Relaxed point defects in GaLiHgS3 (Cc)

Each is one defect in a periodic cell, named by the atoms that it adds and removes. Nearby atoms may have rearranged, and its site needn't be the most stable one. Unless it was free, the lattice is the bulk crystal's, which may come from another functional.

Hg in place of one S atom (Ga12Hg13Li12S35, charge +1, atomic moments summing to 0.6 μB), loosely relaxed in r2SCAN:
72
Lattice="-11.9037 0 -0.0034 -5.9519 -10.3158 -0.0017 -0.0411 0 12.8282" pbc="T T T"
Hg -15.938 -7.937 0.05
Li -13.823 -4.562 0.009
Hg -3.844 -1.173 0.007
Li -7.889 -1.168 0.164
Li -13.861 -9.137 1.905
S -11.878 -7.86 2.28
S -6.067 -4.388 2.299
S -12.007 -1.003 2.279
S -7.731 -7.991 2.372
S -13.735 -4.615 2.393
S -9.997 -4.751 2.559
S -4.043 -1.319 2.577
S -15.931 -8.177 2.683
S -7.81 -1.041 2.677
Hg -9.759 -9.172 3.232
Ga -6.019 -9.194 3.151
Li -7.88 -5.751 3.243
Ga -11.958 -5.731 3.154
Li -1.942 -2.358 3.241
Hg -9.964 -2.314 3.188
Ga -5.997 -2.27 3.2
Hg -3.95 -5.605 3.303
Hg -13.962 -9.092 5.094
S -6.293 -9.38 5.452
S -11.971 -5.883 5.474
S -6.002 -2.391 5.527
S -7.782 -5.69 5.628
S -1.794 -2.425 5.636
S -9.921 -9.088 5.792
S -4.114 -5.589 5.844
S -10.043 -2.078 5.774
Ga -11.85 -8.051 6.284
Hg -9.873 -4.562 6.424
Ga -6.029 -4.529 6.388
Ga -12.02 -1.158 6.384
Hg -16.165 -8.134 6.49
Li -7.95 -7.903 6.498
Li -13.869 -4.656 6.466
Hg -3.812 -1.263 6.498
Li -7.917 -1.406 6.568
S -12.048 -7.919 8.632
S -6.091 -4.422 8.718
S -12.028 -1.015 8.71
S -13.773 -4.607 8.836
S -7.798 -8.016 8.863
S -7.813 -1.109 8.884
S -15.986 -8.207 9.047
S -10.04 -4.763 8.981
S -4.078 -1.33 9.038
Ga -12 -5.775 9.519
Ga -6.05 -9.198 9.594
Hg -9.931 -9.136 9.575
Hg -3.983 -5.702 9.623
Ga -6.051 -2.295 9.602
Li -7.921 -5.756 9.659
Li -1.955 -2.351 9.655
Hg -9.921 -2.283 9.653
Li -13.869 -9.2 9.793
S -6.074 -9.309 11.921
S -12.011 -5.861 11.859
S -6.071 -2.383 11.938
S -7.772 -5.729 12.044
S -1.814 -2.314 12.037
S -13.778 -9.155 12.248
S -10.041 -9.016 12.156
S -4.102 -5.512 12.207
S -10.025 -2.12 12.227
Ga -11.926 -7.956 12.771
Li -7.948 -7.99 12.819
Hg -9.874 -4.627 12.804
Ga -6.052 -4.517 12.794
Ga -11.982 -1.131 12.783

Hg in place of one S atom (Ga12Hg13Li12S35, charge -1, atomic moments summing to 0.6 μB), loosely relaxed in r2SCAN:
72
Lattice="-11.9037 0 -0.0034 -5.9519 -10.3158 -0.0017 -0.0411 0 12.8282" pbc="T T T"
Hg -15.839 -8.022 0.035
Ga -12.012 -7.941 -0.005
Li -13.94 -4.499 0.006
Li -7.91 -1.097 0.049
Hg -3.938 -1.092 0.04
Hg -9.857 -4.586 0.087
S -7.674 -8.015 2.347
S -11.995 -7.866 2.297
S -6.115 -4.485 2.295
S -11.932 -1.018 2.255
S -13.805 -4.651 2.369
S -7.723 -1.143 2.422
S -4.019 -1.439 2.549
S -15.901 -8.209 2.595
S -10.056 -4.739 2.636
Ga -5.961 -9.197 3.107
Li -1.857 -2.403 3.122
Ga -12.033 -5.753 3.164
Li -7.945 -5.809 3.24
Ga -5.996 -2.356 3.194
Li -13.785 -9.205 3.275
Hg -4.002 -5.708 3.254
Hg -9.805 -2.254 3.268
Hg -9.748 -9.168 3.394
S -6.018 -9.414 5.444
S -13.072 -2.741 5.41
S -12.061 -5.739 5.508
S -5.929 -2.415 5.486
S -7.81 -5.775 5.634
S -13.801 -9.068 5.669
S -4.14 -5.577 5.818
S -9.685 -2.106 5.846
Hg -2.964 -1.163 5.903
Hg -10.269 -9.278 6.197
Ga -6.082 -4.504 6.341
Ga -11.697 -1.232 6.328
Hg -15.917 -8.064 6.453
Li -7.617 -7.962 6.521
Ga -12.151 -7.773 6.512
Li -13.951 -4.606 6.542
Hg -9.891 -4.616 6.45
Li -7.657 -1.006 6.502
S -12.031 -1.028 8.637
S -6.206 -4.437 8.688
S -7.973 -8.102 8.844
S -12.288 -7.748 8.864
S -13.883 -4.497 8.909
S -4.177 -1.365 8.897
S -7.836 -1.109 8.894
S -16.118 -8.163 9.008
S -10.141 -4.748 9.021
Ga -6.155 -9.207 9.545
Hg -10.219 -9.279 9.556
Li -8.026 -5.811 9.634
Hg -4.097 -5.658 9.621
Hg -9.916 -2.27 9.639
Ga -6.071 -2.304 9.6
Li -2.072 -2.217 9.648
Li -14.028 -9.185 9.724
Ga -12.125 -5.647 9.689
S -6.104 -9.293 11.881
S -6.113 -2.422 11.933
S -12.082 -5.775 11.995
S -7.851 -5.722 12.031
S -1.877 -2.248 12.032
S -13.79 -9.153 12.085
S -10.131 -8.953 12.149
S -4.167 -5.558 12.201
S -10.059 -2.114 12.204
Li -7.991 -7.997 12.804
Ga -6.102 -4.55 12.799
Ga -12.007 -1.108 12.759

Hg in place of one S atom (Ga12Hg13Li12S35, charge -3, atomic moments summing to 0.6 μB), loosely relaxed in r2SCAN:
72
Lattice="-11.9037 0 -0.0034 -5.9519 -10.3158 -0.0017 -0.0411 0 12.8282" pbc="T T T"
Li -7.992 -7.858 0.034
Li -13.875 -4.602 0.021
Ga -5.985 -4.504 0.002
Hg -16.048 -7.869 0.066
Hg -3.855 -1.079 0.115
Hg -9.775 -4.181 0.426
S -7.749 -1.768 1.8
Li -13.937 -9.646 1.881
S -11.968 -7.943 2.277
S -5.852 -4.549 2.319
S -11.964 -1.042 2.284
S -7.766 -8 2.4
S -13.749 -4.704 2.399
S -15.986 -8.236 2.573
S -4.023 -1.286 2.647
S -10.065 -4.664 2.813
Ga -6.011 -2.343 3.016
Ga -6.071 -9.252 3.181
Ga -11.949 -5.794 3.178
Li -7.901 -5.701 3.166
Li -1.876 -2.418 3.206
Hg -9.83 -9.062 3.355
Hg -3.835 -5.809 3.469
Hg -9.48 -1.057 3.861
Hg -13.385 -9.669 4.64
S -6.146 -2.306 5.399
S -6.148 -9.385 5.475
S -12.097 -6.023 5.492
S -7.758 -5.706 5.579
S -1.845 -2.413 5.622
S -9.787 -8.936 5.893
S -4.141 -5.499 5.921
Hg -15.27 -8.281 6.347
Ga -12.018 -8.288 6.343
Hg -9.984 -4.862 6.334
Ga -6.054 -4.442 6.303
S -10.152 -2.299 6.299
Hg -3.889 -1.13 6.275
Ga -12.087 -1.132 6.417
Li -7.718 -7.903 6.54
Li -13.88 -4.627 6.506
Li -8.056 -1.22 6.598
S -6.128 -4.381 8.66
S -12.111 -7.916 8.776
S -12.248 -0.92 8.762
S -7.862 -7.91 8.937
S -13.76 -4.596 8.907
S -4.039 -1.297 8.906
S -10.06 -4.896 8.991
S -7.773 -1.068 8.965
S -16.064 -8.255 9.141
Hg -10.035 -2.352 9.265
Hg -4.013 -5.791 9.437
Ga -5.971 -2.277 9.537
Hg -9.998 -9.122 9.56
Ga -6.14 -9.133 9.658
Ga -12.014 -5.806 9.675
Li -2.03 -2.349 9.742
Li -13.943 -9.147 9.827
Li -7.942 -5.672 9.785
S -5.924 -2.405 11.84
S -6.222 -9.258 11.984
S -11.971 -5.797 11.991
S -10.166 -2.051 11.972
S -4.132 -5.508 12.088
S -1.881 -2.308 12.119
S -13.833 -9.083 12.235
S -10.074 -8.974 12.172
S -7.884 -5.549 12.171
Li -7.928 -1.182 12.33
Ga -11.98 -7.916 12.786
Ga -12.031 -1.089 12.823

Hg in place of one Ga atom (Ga11Hg13Li12S36, charge -1), loosely relaxed in r2SCAN:
72
Lattice="-11.9037 0 -0.0034 -5.9519 -10.3158 -0.0017 -0.0411 0 12.8282" pbc="T T T"
Li -13.841 -4.546 0.011
Li -7.895 -1.109 0.014
Hg -15.728 -8.084 0.075
Hg -9.788 -4.658 0.058
Hg -3.839 -1.201 0.052
S -12.093 -7.842 2.231
S -8.136 -7.779 2.243
S -12.055 -1.155 2.18
S -6.014 -4.455 2.27
S -13.71 -4.515 2.4
S -7.792 -1.169 2.407
S -15.789 -8.151 2.567
S -10.02 -4.73 2.595
S -4.079 -1.294 2.602
Hg -6.213 -9.037 3.094
Ga -11.983 -5.727 3.127
Ga -6.029 -2.327 3.133
Hg -9.972 -9.091 3.194
Hg -3.843 -5.741 3.184
Hg -9.982 -2.199 3.154
Li -13.803 -9.238 3.259
Li -7.913 -5.694 3.26
Li -1.956 -2.302 3.263
S -11.989 -5.849 5.465
S -6.053 -2.431 5.468
S -13.736 -9.166 5.646
S -7.767 -5.753 5.647
S -6.103 -9.265 5.707
S -1.803 -2.299 5.655
S -10.049 -9.005 5.778
S -4.069 -5.57 5.774
S -10.043 -2.091 5.761
Ga -11.983 -7.983 6.346
Ga -6.004 -4.565 6.348
Hg -15.874 -8.081 6.425
Li -13.868 -4.566 6.413
Hg -9.843 -4.55 6.377
Hg -3.904 -1.173 6.393
Ga -11.977 -1.082 6.419
Li -7.918 -1.121 6.412
Li -7.957 -7.993 6.535
S -12.016 -7.884 8.675
S -6.047 -4.452 8.685
S -12.005 -1.04 8.749
S -13.756 -4.621 8.799
S -7.805 -1.184 8.803
S -7.816 -8.055 8.903
S -15.986 -8.21 9.016
S -10.033 -4.779 8.955
S -4.092 -1.333 8.967
Li -13.866 -9.224 9.583
Hg -9.94 -9.178 9.641
Ga -6.032 -9.215 9.61
Ga -11.988 -5.756 9.556
Li -7.909 -5.765 9.598
Li -1.981 -2.354 9.581
Hg -9.892 -2.307 9.645
Ga -6.041 -2.324 9.565
Hg -3.951 -5.728 9.652
S -6.038 -9.336 11.926
S -12 -5.855 11.883
S -6.054 -2.416 11.894
S -1.86 -2.327 11.949
S -13.723 -9.194 11.96
S -7.761 -5.718 11.974
S -10.072 -9.033 12.188
S -4.084 -5.575 12.199
S -10.03 -2.175 12.184
Ga -12.008 -7.998 12.743
Li -7.956 -7.99 12.746
Ga -11.997 -1.193 12.745
Ga -6.023 -4.555 12.766

Ga in place of one S atom (Ga13Hg12Li12S35, charge +1), loosely relaxed in r2SCAN:
72
Lattice="-11.9037 0 -0.0034 -5.9519 -10.3158 -0.0017 -0.0411 0 12.8282" pbc="T T T"
Li -7.881 -7.907 0.04
Li -13.939 -4.529 0.02
Li -7.932 -1.077 0.017
Ga -12.086 -7.908 0.061
Hg -9.864 -4.584 0.051
S -6.08 -4.432 2.235
S -11.968 -1.02 2.187
S -11.994 -7.926 2.387
S -13.773 -4.763 2.382
S -7.741 -1.136 2.393
S -15.974 -8.207 2.523
S -7.745 -8.002 2.475
S -10.039 -4.774 2.606
S -3.999 -1.404 2.558
Hg -9.823 -9.254 2.758
Li -1.811 -2.482 3.022
Ga -5.98 -9.248 3.122
Hg -9.836 -2.279 3.202
Ga -6.027 -2.325 3.185
Li -13.872 -9.229 3.27
Ga -11.976 -5.775 3.25
Li -7.909 -5.721 3.266
Hg -4.036 -5.719 3.263
S -13.198 -2.691 5.333
S -5.894 -9.441 5.43
S -5.807 -2.38 5.462
S -13.499 -9.208 5.642
S -11.898 -5.949 5.574
S -7.715 -5.732 5.642
Hg -3.006 -0.945 5.683
S -4.078 -5.632 5.806
S -9.71 -2.159 5.776
Hg -15.595 -8.159 6.345
Ga -5.984 -4.463 6.317
Ga -11.72 -1.283 6.262
Hg -9.83 -4.624 6.444
Li -13.842 -4.694 6.467
Li -7.663 -1.126 6.462
Ga -11.794 -8.043 6.595
Li -6.897 -7.651 6.71
Ga -9.812 -9.462 7.059
S -8.237 -8.318 8.593
S -12.075 -1.12 8.568
S -6.183 -4.315 8.65
S -16.383 -8.085 8.831
S -13.923 -4.462 8.845
S -7.957 -1.037 8.84
S -12.458 -7.724 8.86
S -4.281 -0.979 8.867
S -10.176 -4.796 9.007
Ga -6.303 -9.321 9.416
Li -8.048 -5.827 9.513
Ga -6.147 -2.162 9.492
Li -2.184 -2.16 9.543
Hg -4.112 -5.609 9.601
Hg -9.941 -2.336 9.624
Li -14.295 -9.116 9.697
Ga -12.189 -5.608 9.676
Hg -10.704 -9.06 10.036
S -6.186 -9.294 11.762
S -6.117 -2.369 11.841
S -7.856 -5.7 11.947
S -1.865 -2.299 11.949
S -12.093 -5.779 11.995
S -13.811 -9.127 12.059
S -4.177 -5.545 12.16
S -10.074 -2.106 12.17
S -10.129 -8.948 12.411
Ga -6.113 -4.521 12.72
Ga -12.027 -1.094 12.689
Hg -15.949 -8.024 12.788
Hg -3.962 -1.278 12.765

Ga in place of one S atom (Ga13Hg12Li12S35, charge +3), loosely relaxed in r2SCAN:
72
Lattice="-11.9037 0 -0.0034 -5.9519 -10.3158 -0.0017 -0.0411 0 12.8282" pbc="T T T"
Hg -3.859 -1.246 0.014
Li -7.892 -7.972 0.054
Li -13.819 -4.538 0.069
Li -7.889 -1.194 0.118
Li -13.839 -9.168 1.71
S -11.929 -7.88 2.276
S -6.086 -4.379 2.319
S -12.079 -0.991 2.27
S -7.708 -7.94 2.436
S -13.73 -4.597 2.448
S -9.985 -4.797 2.552
S -4.082 -1.308 2.586
S -15.869 -8.284 2.695
S -7.889 -1.043 2.679
Hg -9.772 -9.158 3.084
Ga -6.02 -9.198 3.14
Ga -11.954 -5.755 3.129
Hg -10.132 -2.392 3.137
Hg -3.961 -5.651 3.19
Ga -6.019 -2.261 3.239
Li -1.995 -2.333 3.25
Li -7.877 -5.712 3.317
Ga -14.522 -9.581 4.523
S -6.142 -9.346 5.482
S -12.012 -5.828 5.489
S -5.996 -2.415 5.548
S -1.785 -2.344 5.629
S -10.122 -9.17 5.704
S -7.801 -5.74 5.689
S -10.02 -2.036 5.726
S -4.101 -5.581 5.773
Li -8.027 -8.052 6.39
Ga -6.042 -4.551 6.397
Ga -11.986 -1.149 6.431
Ga -11.442 -7.681 6.545
Li -13.897 -4.584 6.47
Hg -9.802 -4.464 6.486
Li -7.894 -1.432 6.594
Hg -3.806 -1.354 6.641
Hg -16.407 -7.855 6.66
S -11.941 -7.857 8.712
S -6.059 -4.432 8.725
S -11.998 -1.02 8.731
S -7.756 -8.032 8.777
S -13.763 -4.593 8.825
S -7.792 -1.12 8.881
S -10.024 -4.72 9.016
S -15.952 -8.194 9.055
S -4.077 -1.311 9.112
Ga -6.035 -9.204 9.593
Li -7.906 -5.777 9.63
Ga -11.987 -5.692 9.589
Ga -6.051 -2.31 9.629
Li -13.817 -9.22 9.701
Hg -9.775 -9.136 9.719
Hg -3.951 -5.611 9.715
Li -1.944 -2.349 9.656
Hg -9.883 -2.244 9.711
S -6.082 -9.294 11.922
S -12.02 -5.824 11.904
S -7.767 -5.762 12.023
S -6.077 -2.416 11.958
S -1.818 -2.323 12.03
S -13.708 -9.189 12.155
S -10.009 -9.03 12.24
S -4.091 -5.529 12.284
S -10.031 -2.115 12.267
Hg -15.889 -7.999 12.611
Ga -11.896 -7.93 12.757
Hg -9.835 -4.628 12.779
Ga -6.076 -4.548 12.811
Ga -11.999 -1.132 12.767

Ga in place of one S atom (Ga13Hg12Li12S35, charge +5), loosely relaxed in r2SCAN:
72
Lattice="-11.9037 0 -0.0034 -5.9519 -10.3158 -0.0017 -0.0411 0 12.8282" pbc="T T T"
Li -7.982 -8.016 0.05
Li -13.843 -4.526 0.052
Li -8.021 -1.219 0.064
Li -14.088 -9.051 1.76
S -12.146 -1.078 2.142
S -12.043 -7.93 2.286
S -6.203 -4.35 2.335
S -13.637 -4.544 2.425
S -7.857 -8.034 2.467
S -10.001 -4.951 2.528
Ga -6.081 -9.233 2.613
S -4.153 -1.385 2.564
S -8.009 -1.057 2.684
Hg -10.278 -2.608 2.946
Hg -3.968 -5.137 3.143
Hg -10.009 -9.283 3.166
S -16.031 -8.385 3.201
Ga -11.979 -5.844 3.197
Li -7.877 -5.786 3.245
Li -2.029 -2.295 3.255
Ga -6.098 -2.24 3.298
Ga -14.953 -10.055 4.312
S -10.111 -1.476 5.418
S -12.011 -5.852 5.514
S -7.65 -5.721 5.575
S -6.11 -2.322 5.592
S -1.872 -2.02 5.619
S -10.054 -9.001 5.714
S -4.053 -5.326 5.727
S -13.862 -9.185 6.063
Ga -11.926 -7.973 6.378
Li -8.019 -7.924 6.387
Li -13.824 -4.355 6.362
Ga -6.021 -4.452 6.464
Hg -9.729 -5.161 6.65
Ga -12.007 -1.299 6.608
Li -7.986 -1.295 6.685
Hg -4.052 -1.059 6.663
Hg -15.582 -7.403 6.894
S -7.843 -8.071 8.727
S -12.017 -7.923 8.694
S -13.797 -4.648 8.723
S -6.157 -4.43 8.76
S -11.964 -1.03 8.802
S -10.101 -4.75 9.029
S -7.823 -1.115 8.96
S -4.101 -1.349 9.114
S -16.011 -8.095 9.22
Ga -12.065 -5.793 9.543
Ga -6.096 -9.141 9.559
Li -1.976 -2.399 9.568
Li -13.866 -9.199 9.739
Hg -9.906 -9.143 9.682
Li -7.974 -5.839 9.658
Ga -6.083 -2.305 9.663
Hg -3.996 -5.367 9.801
Hg -9.796 -2.296 9.791
S -6.137 -9.327 11.903
S -12.14 -5.886 11.866
S -1.935 -2.362 11.936
S -7.792 -5.814 12.039
S -6.157 -2.401 11.986
S -13.803 -9.241 12.215
S -10.088 -9.036 12.219
Hg -15.899 -7.937 12.287
S -10.118 -2.257 12.295
S -4.148 -5.484 12.358
Ga -12.083 -1.219 12.618
Hg -9.95 -4.821 12.703
Ga -11.98 -7.975 12.772
Ga -6.162 -4.522 12.809
Hg -3.959 -1.216 12.802

Ga in place of one S atom (Ga13Hg12Li12S35, charge -1), loosely relaxed in r2SCAN:
72
Lattice="-11.9037 0 -0.0034 -5.9519 -10.3158 -0.0017 -0.0411 0 12.8282" pbc="T T T"
Hg -15.803 -8.061 0.004
Li -7.899 -1.115 0.013
Hg -9.863 -4.619 0.072
Hg -3.908 -1.11 0.223
S -7.43 -7.872 2.128
S -11.969 -1.012 2.239
S -11.932 -7.857 2.264
S -6.044 -4.433 2.264
S -13.777 -4.565 2.368
S -7.755 -1.166 2.396
S -15.784 -8.236 2.574
S -10.043 -4.756 2.618
S -4.079 -1.189 2.696
Ga -5.877 -9.182 3.035
Ga -12.044 -5.755 3.13
Li -13.683 -9.232 3.244
Li -7.866 -5.738 3.194
Hg -3.953 -5.723 3.175
Hg -9.838 -2.263 3.212
Ga -5.971 -2.306 3.17
Li -1.989 -2.311 3.211
Hg -9.331 -8.554 3.597
S -6.065 -9.41 5.374
S -12.137 -5.779 5.488
S -6.008 -2.449 5.478
S -13.788 -9.143 5.649
S -7.852 -5.764 5.607
S -1.585 -2.584 5.578
Ga -10.292 -9.193 5.732
S -4.186 -5.621 5.76
S -9.885 -2.137 5.795
Hg -3.451 -1.057 6.207
Ga -6.104 -4.54 6.335
Ga -11.882 -1.232 6.305
Hg -15.918 -8.107 6.379
Hg -9.985 -4.641 6.404
Ga -12.096 -7.877 6.471
Li -7.5 -7.889 6.52
Li -14.007 -4.661 6.527
Li -7.798 -1.094 6.457
S -12.032 -1.057 8.633
S -6.172 -4.485 8.682
S -7.971 -8.15 8.8
S -12.189 -7.827 8.803
S -16.102 -8.21 8.946
S -13.856 -4.574 8.888
S -7.815 -1.16 8.854
S -10.127 -4.779 8.981
S -4.111 -1.446 8.962
Ga -6.14 -9.243 9.514
Hg -10.176 -9.351 9.607
Li -8.021 -5.843 9.575
Ga -12.088 -5.715 9.649
Hg -4.072 -5.725 9.619
Ga -6.056 -2.352 9.592
Hg -9.903 -2.296 9.625
Li -13.992 -9.216 9.663
Li -2.008 -2.309 9.676
S -6.068 -9.314 11.84
S -6.07 -2.422 11.919
S -13.756 -9.173 12.032
S -12.072 -5.803 11.957
S -7.845 -5.688 11.965
S -1.908 -2.246 12.051
S -10.103 -8.984 12.151
S -4.158 -5.588 12.186
S -10.066 -2.135 12.188
Li -7.964 -7.99 12.64
Ga -12.015 -1.128 12.741
Ga -12.028 -7.959 12.806
Li -13.969 -4.513 12.821
Ga -6.089 -4.55 12.766

Ga in place of one S atom (Ga13Hg12Li12S35, charge -3), relaxed in r2SCAN:
72
Lattice="-11.9037 0 -0.0034 -5.9519 -10.3158 -0.0017 -0.0411 0 12.8282" pbc="T T T"
Hg -15.786 -7.995 0.07
Hg -9.902 -4.615 0.155
Hg -3.888 -0.999 0.175
S -7.525 -7.976 2.066
S -12.067 -7.888 2.22
S -13.763 -4.522 2.294
S -6.038 -4.406 2.277
S -11.859 -1.031 2.268
S -7.791 -1.232 2.367
S -15.855 -8.142 2.606
S -4.054 -1.179 2.645
S -10.075 -4.835 2.653
Ga -5.931 -9.177 3.028
Li -7.851 -5.821 3.136
Li -13.809 -9.287 3.21
Ga -12.118 -5.797 3.153
Hg -3.914 -5.601 3.237
Ga -5.951 -2.256 3.187
Li -1.94 -2.276 3.174
Hg -9.728 -2.363 3.496
Hg -9.509 -8.548 3.579
S -6.082 -9.401 5.358
S -12.355 -5.913 5.405
S -7.491 -5.734 5.459
S -5.912 -2.274 5.486
S -14.167 -9.336 5.596
S -1.638 -2.422 5.561
S -3.976 -5.435 5.812
Ga -10.213 -8.738 5.951
S -9.934 -2.412 5.951
Ga -12.422 -8.109 6.221
Hg -16.049 -7.887 6.318
Ga -5.964 -4.4 6.261
Ga -11.781 -1.237 6.26
Hg -3.227 -0.632 6.26
Li -7.537 -7.882 6.535
Li -7.923 -1.229 6.458
Li -13.819 -4.499 6.569
Hg -9.745 -6.368 6.835
S -6.154 -4.414 8.637
S -12.004 -1.004 8.621
S -12.337 -7.845 8.729
S -16.062 -8.151 8.93
S -7.869 -8.102 8.935
S -13.834 -4.51 8.94
S -7.823 -1.156 8.872
S -10.129 -4.849 8.953
S -4.112 -1.361 8.977
Hg -10.247 -9.212 9.447
Hg -9.928 -2.387 9.489
Ga -6.053 -9.219 9.569
Ga -12.097 -5.762 9.618
Li -7.981 -5.771 9.632
Hg -4.077 -5.668 9.577
Ga -6.034 -2.309 9.594
Li -14.029 -9.226 9.684
Li -1.995 -2.218 9.667
S -6.001 -9.327 11.884
S -12.096 -5.82 11.934
S -6.053 -2.383 11.927
S -13.799 -9.193 12.039
S -7.837 -5.639 12.009
S -1.88 -2.19 12.048
S -10.135 -8.933 12.069
S -10.07 -2.188 12.115
S -4.153 -5.548 12.167
Li -7.947 -7.986 12.566
Ga -12.065 -7.966 12.785
Li -13.962 -4.474 12.759
Ga -6.071 -4.505 12.791
Li -7.984 -1.156 12.813
Ga -11.958 -1.138 12.787

Ga in place of one S atom (Ga13Hg12Li12S35, charge +2, atomic moments summing to 0.6 μB), loosely relaxed in r2SCAN:
72
Lattice="-11.9037 0 -0.0034 -5.9519 -10.3158 -0.0017 -0.0411 0 12.8282" pbc="T T T"
Ga -12.085 -7.914 0.032
Li -7.877 -7.91 0.027
Hg -9.829 -4.594 0.036
Li -13.902 -4.544 0.059
S -6.071 -4.433 2.219
S -11.993 -0.998 2.196
S -12.019 -7.916 2.359
S -13.736 -4.702 2.429
S -7.795 -1.127 2.368
S -15.976 -8.198 2.527
S -7.751 -7.981 2.459
S -10.012 -4.776 2.591
S -4.025 -1.373 2.58
Hg -9.833 -9.209 2.72
Ga -5.994 -9.223 3.119
Li -1.827 -2.425 3.071
Ga -6.063 -2.31 3.084
Ga -11.946 -5.776 3.224
Hg -4.004 -5.716 3.216
Hg -9.891 -2.282 3.171
Li -13.88 -9.225 3.252
Li -7.893 -5.714 3.266
S -5.955 -9.368 5.437
S -13.375 -2.539 5.435
S -5.947 -2.375 5.426
S -13.516 -9.216 5.631
S -11.838 -5.965 5.551
S -7.713 -5.696 5.643
S -9.849 -2.131 5.748
Hg -3.577 -1.332 5.72
S -4.045 -5.585 5.779
Hg -15.62 -8.124 6.331
Ga -5.957 -4.492 6.338
Ga -11.813 -1.179 6.298
Li -13.781 -4.699 6.435
Ga -11.828 -8.039 6.549
Hg -9.807 -4.569 6.478
Li -7.805 -1.115 6.461
Li -6.917 -7.602 6.735
Ga -9.768 -9.512 7.176
S -8.205 -8.339 8.604
S -12.042 -1.109 8.606
S -6.122 -4.337 8.657
S -16.357 -8.068 8.828
S -12.357 -7.75 8.826
S -13.866 -4.498 8.813
S -7.908 -1.049 8.83
S -4.199 -1.04 8.914
S -10.122 -4.78 9.014
Ga -6.253 -9.319 9.448
Li -8.009 -5.814 9.517
Ga -6.119 -2.194 9.496
Li -14.262 -9.115 9.648
Li -2.095 -2.22 9.577
Ga -12.127 -5.611 9.665
Hg -4.035 -5.609 9.652
Hg -9.901 -2.315 9.654
Hg -10.651 -9.1 10.048
S -6.173 -9.292 11.779
S -6.103 -2.377 11.838
S -7.83 -5.713 11.928
S -13.801 -9.126 12.012
S -12.068 -5.788 11.976
S -1.842 -2.325 11.975
S -4.143 -5.553 12.186
S -10.062 -2.109 12.187
S -10.123 -8.97 12.414
Ga -6.092 -4.535 12.705
Ga -12.015 -1.097 12.698
Hg -15.93 -8.05 12.789
Hg -3.937 -1.303 12.75
Li -7.966 -1.067 12.815

Ga in place of one S atom (Ga13Hg12Li12S35, charge +4, atomic moments summing to 0.6 μB), loosely relaxed in r2SCAN:
72
Lattice="-11.9037 0 -0.0034 -5.9519 -10.3158 -0.0017 -0.0411 0 12.8282" pbc="T T T"
Li -13.884 -4.581 0.026
Li -7.954 -7.992 0.11
Li -7.936 -1.203 0.081
Li -13.971 -9.104 1.652
S -12.063 -1.091 2.197
S -11.986 -7.955 2.263
S -6.209 -4.334 2.335
S -13.721 -4.609 2.381
S -7.778 -7.981 2.548
S -10.064 -4.945 2.5
S -4.088 -1.365 2.55
Ga -6.04 -9.254 2.605
S -7.931 -1.058 2.639
S -15.936 -8.323 2.951
Hg -9.915 -9.273 3.207
Ga -12.042 -5.865 3.174
Hg -4.001 -5.276 3.189
Li -1.985 -2.337 3.204
Ga -6.032 -2.218 3.289
Li -7.926 -5.711 3.378
Hg -10.162 -2.773 3.447
Ga -14.843 -9.924 4.159
S -10.099 -1.207 5.349
S -12.153 -5.878 5.467
S -6.003 -2.282 5.583
S -1.848 -2.267 5.594
S -10.005 -9.014 5.743
S -4.35 -5.519 5.714
S -8.126 -5.321 5.712
S -13.805 -9.146 5.982
Li -14.081 -4.546 6.314
Ga -11.863 -7.942 6.366
Li -8.202 -7.596 6.421
Ga -6.225 -4.408 6.451
Hg -10.271 -4.259 6.639
Li -7.934 -1.255 6.589
Ga -11.872 -1.96 6.706
Hg -3.828 -1.131 6.664
Hg -15.633 -7.543 6.881
S -7.78 -8.082 8.71
S -11.993 -7.905 8.685
S -13.798 -4.662 8.705
S -6.124 -4.426 8.762
S -11.977 -1.147 8.821
S -7.843 -1.166 8.899
S -10.063 -4.763 9.13
S -4.096 -1.323 9.125
S -15.993 -8.177 9.222
Ga -6.078 -9.245 9.516
Hg -9.871 -9.097 9.642
Li -7.916 -5.856 9.644
Ga -12.042 -5.774 9.554
Li -1.996 -2.422 9.629
Ga -6.08 -2.299 9.643
Li -13.823 -9.247 9.671
Hg -3.983 -5.421 9.783
Hg -9.83 -2.276 9.856
S -6.15 -9.359 11.895
S -12.12 -5.876 11.878
S -7.818 -5.802 12.048
S -6.118 -2.413 11.97
S -1.895 -2.39 11.991
S -13.738 -9.239 12.138
S -10.036 -9.026 12.197
Hg -15.902 -8.026 12.281
S -4.171 -5.548 12.334
S -10.059 -2.181 12.354
Hg -9.94 -4.7 12.686
Ga -12.063 -1.223 12.707
Ga -11.929 -7.968 12.752
Ga -6.161 -4.535 12.812
Hg -3.927 -1.205 12.786
